Relaxed crystal structures

RbNbO3 (I4/m), relaxed in r2SCAN:
{"group": "I4/m", "cell": {"a": 13.061, "c": 6.287}, "sites": [["Rb", "8h", 0.0785, 0.2728, 0.5], ["Nb", "8h", 0.1908, 0.0785, 0], ["O", "8h", 0.0654, 0.158, 0], ["O", "16i", 0.2661, 0.1062, 0.2276]]}

RbNbO3 (I4/m), relaxed in r2SCAN:
{"group": "I4/m", "cell": {"a": 11.849, "c": 5.313}, "sites": [["Rb", "8h", 0.3324, 0.6613, 0.5], ["Nb", "8h", 0.1573, 0.5107, 0], ["O", "8h", 0.3052, 0.5254, 0], ["O", "16i", 0.1082, 0.6246, 0.2497]]}

RbNbO3 (Cmcm), relaxed in r2SCAN:
{"group": "Cmcm", "cell": {"a": 7.765, "b": 16.226, "c": 3.902}, "sites": [["Rb", "4c", 0, 0.7268, 0.25], ["Nb", "4c", 0, 0.0848, 0.25], ["O", "4c", 0, 0.9516, 0.25], ["O", "8g", 0.1802, 0.1525, 0.25]]}

RbNbO3 (I4/mmm), relaxed in r2SCAN:
{"group": "I4/mmm", "cell": {"a": 18.655, "c": 3.928}, "sites": [["Rb", "8j", 0.2773, 0.5, 0], ["Nb", "8h", 0.1983, 0.1983, 0], ["O", "8h", 0.2793, 0.2793, 0], ["O", "16l", 0.2146, 0.1042, 0]]}

RbNbO3 (I4/mmm), no spin, relaxed in r2SCAN:
{"group": "I4/mmm", "cell": {"a": 18.638, "c": 3.931}, "sites": [["Rb", "8i", 0.2226, 0, 0], ["Nb", "8h", 0.3016, 0.3016, 0], ["O", "8h", 0.2207, 0.2207, 0], ["O", "16l", 0.2853, 0.3958, 0]]}

RbNbO3 (Imma), relaxed in r2SCAN:
{"group": "Imma", "cell": {"a": 12.315, "b": 3.933, "c": 13.841}, "sites": [["Rb", "4d", 0.25, 0.25, 0.75], ["Nb", "4e", 0, 0.25, 0.0984], ["O", "4e", 0, 0.25, 0.9442], ["O", "8i", 0.1185, 0.25, 0.1721]]}

RbNbO3 (Cmcm), relaxed in r2SCAN:
{"group": "Cmcm", "cell": {"a": 6.778, "b": 16.396, "c": 3.905}, "sites": [["Rb", "4c", 0, 0.1897, 0.25], ["Nb", "4c", 0, 0.416, 0.25], ["O", "4c", 0, 0.5472, 0.25], ["O", "8g", 0.2107, 0.3512, 0.25]]}

RbNbO3 (I4/m), relaxed in r2SCAN:
{"group": "I4/m", "cell": {"a": 17.338, "c": 3.912}, "sites": [["Rb", "8h", 0.5292, 0.1902, 0], ["Nb", "8h", 0.3244, 0.2236, 0], ["O", "8h", 0.2124, 0.2774, 0], ["O", "8h", 0.403, 0.2864, 0], ["O", "8h", 0.3652, 0.1274, 0]]}
